Relaxed point defects in ZrC (Fm-3m)

Each is one defect in a periodic cell, named by the atoms that it adds and removes. Nearby atoms may have rearranged, and its site needn't be the most stable one. Unless it was free, the lattice is the bulk crystal's, which may come from another functional.

Hf in place of one C atom (C26HfZr27), relaxed in r2SCAN:
54
Lattice="7.0672 0 -7.0672 -7.0672 -7.0672 0 0 7.0672 -7.0672" pbc="T T T"
C -0.008 -0.01 -11.784
C 4.62 4.618 -11.78
Hf 2.984 2.981 -11.155
C 4.62 2.356 -9.517
C 2.358 4.618 -9.517
C -0.022 -2.371 -9.439
Zr -2.338 -2.34 -9.408
C -2.369 -0.024 -9.439
Zr -0.027 -0.029 -9.439
C 2.335 -0.041 -9.411
C -0.039 2.333 -9.411
Zr 2.223 2.221 -9.03
Zr -2.347 -4.725 -7.059
C -0.008 -4.716 -7.079
C -2.369 -2.371 -7.092
Zr -0.027 -2.371 -7.098
Zr -4.723 -2.349 -7.059
C 2.335 -2.342 -7.109
C -4.714 -0.01 -7.079
Zr -2.369 -0.03 -7.098
C -0.018 -0.02 -7.088
Zr 2.341 -0.026 -7.094
C 4.709 -0.011 -7.079
C -2.34 2.333 -7.109
Zr -0.024 2.339 -7.094
C -0.009 4.707 -7.079
C 2.351 2.349 -6.966
Zr 2.223 -1.962 -4.847
Zr -1.959 2.22 -4.847
Zr -2.347 -7.058 -4.726
Zr -4.691 -4.693 -4.693
C -2.323 -4.726 -4.727
Zr -0.085 -4.717 -4.718
Zr -2.362 -2.364 -4.714
Zr -7.056 -2.349 -4.726
C -4.724 -2.325 -4.727
C -0.039 -2.342 -4.735
Zr -4.715 -0.087 -4.718
C -2.34 -0.041 -4.735
Zr -0.024 -0.026 -4.729
C 2.351 0.102 -4.719
C 0.104 2.349 -4.719
Zr -4.723 -7.058 -2.35
Zr -7.056 -4.725 -2.35
Zr -2.362 -4.713 -2.365
Zr -4.711 -2.364 -2.365
C -2.36 -2.362 -2.363
Zr -0.004 -2.378 -2.379
Zr -2.376 -0.005 -2.379
C -0.009 -0.011 -2.361
C -4.724 -4.726 -2.326
Zr -4.715 -4.717 -0.088
Zr -2.376 -2.378 -0.006
Zr -0.013 -0.015 -0.015
